Relaxed point defects in K2AgBi (Cmcm)

Each is one defect in a periodic cell, named by the atoms that it adds and removes. Nearby atoms may have rearranged, and its site needn't be the most stable one. Unless it was free, the lattice is the bulk crystal's, which may come from another functional.

One Ag vacancy (Ag15Bi16K32, net moment 1 μB), relaxed in r2SCAN+rVV10:
63
Lattice="10.5426 -8.3883 0 -21.0853 0 0 -10.5426 16.7766 -12.5746" pbc="T T T"
Bi -21.085 10.468 -11.054
Bi -15.818 6.478 -10.999
Bi -5.268 6.478 -10.999
K -17.6 9.663 -10.988
K -13.971 9.655 -11.012
K -7.114 9.655 -11.012
K -3.486 9.663 -10.988
Bi -10.543 10.702 -11.019
K -22.921 13.762 -11.024
K -19.249 13.762 -11.024
K -12.335 13.951 -10.989
K -8.751 13.951 -10.989
Ag -10.543 8.389 -9.469
Ag -15.82 4.191 -9.427
Ag -5.266 4.191 -9.427
Ag -21.085 8.435 -9.217
K -12.361 2.905 -7.852
K -8.724 2.905 -7.852
K -1.843 2.948 -7.895
K 1.843 2.948 -7.895
Bi -10.543 6.08 -7.91
K -13.984 7.111 -7.876
K -7.102 7.111 -7.876
Bi -26.354 10.29 -7.854
Bi -15.817 10.29 -7.854
Bi -21.085 6.079 -7.771
K -17.642 7.121 -7.838
K -3.443 7.121 -7.838
Ag -10.543 8.396 -6.374
Ag -15.813 4.194 -6.287
Ag -5.272 4.194 -6.287
Ag -10.543 -0.008 -6.2
Bi 0 2.309 -4.804
Bi -5.269 -1.902 -4.72
Bi 5.269 -1.902 -4.72
K -17.642 1.268 -4.737
K -13.984 1.277 -4.698
K -7.102 1.277 -4.698
K -3.443 1.268 -4.737
Bi -10.543 2.308 -4.664
K -22.928 5.44 -4.68
K -19.242 5.44 -4.68
K -12.361 5.484 -4.723
K -8.724 5.484 -4.723
Ag 0 -0.046 -3.357
Ag -10.543 0 -3.106
Ag -15.82 4.198 -3.148
Ag -5.266 4.198 -3.148
K -12.335 -5.563 -1.586
K -8.751 -5.563 -1.586
K -1.836 -5.374 -1.551
K 1.836 -5.374 -1.551
Bi -10.543 -2.314 -1.556
K -17.6 -1.275 -1.587
K -13.971 -1.266 -1.563
K -7.114 -1.266 -1.563
K -3.486 -1.275 -1.587
Bi -15.818 1.91 -1.576
Bi -5.268 1.91 -1.576
Bi 0 -2.079 -1.521
Ag -5.271 -4.194 0
Ag 5.271 -4.194 0
Ag -10.543 0 0
